Trigonal ScHfSbO6 from first principles

ScHfSbO6 was built from LaHfSbO6 (P312; itself a constructed crystal) by replacing La by Sc.

How was it computed?
The geometry is from r2SCAN (our DFT code, 500 eV cutoff) under symmetry constraints. Single-point runs followed with the hybrid HSE06 (VASP) and the hybrid DD-r2SCANH+SOC (our DFT code). Values from PBEsol (our DFT code) follow a separate relaxation.

Computing times, on virtual CPUs of a shared AMD EPYC server
Method | k-points | One run
r2SCAN (our DFT code) | 6×6×6 | 47 s on 1 CPU
PBEsol (our DFT code) | 6×6×6 | 23 s on 1 CPU
TASK (VASP) | 6×6×6 | not given
HSE06 (VASP) | 3×3×3 | not given
DD-r2SCANH+SOC (our DFT code) | 3×3×3 | 3 min on 2 CPUs
HSE06+BSE (VASP) | 5×5×5 | not given
One run is the wall time to compute the 9-atom cell from scratch, at fixed geometry with those k-points, plus any analysis of its bands, orbitals and charges, which differs between methods. One run of DD-r2SCANH+SOC (our DFT code) leaves out the run for its permittivity. The time of a method with +BSE in its name includes its semilocal bands and screening, but not the run whose gap it borrows.

DD-r2SCANH is a dielectric-dependent global hybrid on r2SCAN, whose share of exact exchange is 1/ε∞. By the cell's electronic permittivity in r2SCAN, 1/ε∞ is 23.8%.

Where are the atoms?
The crystal is trigonal (P312). Its primitive cell in POSCAR format:
ScHfSbO6
1.0
5.2629 0 0
-2.6314 4.5578 0
0 0 4.5467
O Sb Sc Hf
6 1 1 1
Direct
0.3489 0.0129 0.2632
0.9871 0.336 0.2632
0.664 0.6511 0.2632
0.9871 0.6511 0.7368
0.664 0.0129 0.7368
0.3489 0.336 0.7368
0.6667 0.3333 0.5
0 0 0
0.3333 0.6667 0.5

Hf has 6 O at 2.08 Å; Sc has 6 O at 2.16 Å; Sb has 6 O at 1.99 Å.

What does the calculation predict?
Band gap (eV): r2SCAN gives 3.69, HSE06 gives 4.84, PBEsol gives 2.97, DD-r2SCANH+SOC gives 5.92
Formation energy (eV/atom): r2SCAN gives −2.855, PBEsol gives −2.662
Volume per atom (Å³): r2SCAN gives 12.12, PBEsol gives 12.07
Mean static permittivity: r2SCAN gives 18.9, PBEsol gives 21.0
Bulk modulus (GPa): PBEsol gives 167
Harmonic-mean electron mass (m_e): r2SCAN gives 0.852, PBEsol gives 0.816
Harmonic-mean hole mass (m_e): PBEsol gives 1.34
Long-wavelength refractive index: r2SCAN gives 2.05, PBEsol gives 2.16

In r2SCAN the gap is indirect; the valence edge is mainly O p; the conduction edge is mainly Sc d, Sb s and Hf d. Excitons were added by the Bethe-Salpeter equation (HSE06+BSE, in VASP), on PBEsol bands moved rigidly to the gap of HSE06. The equation's k-mesh and limited bands can put its refractive index 5% off, or 10% near the absorption edge. HSE06's gap is often 1 to 3 eV too narrow in a wide-gap crystal, and about 1 eV in a thin film, which puts the excitons too low by as much, and an index up to 15% too high. In HSE06+BSE, the mean refractive index at 589 nm is 2.17.

What is known of its stability?
At 0 K, r2SCAN finds no imaginary vibration at the zone centre.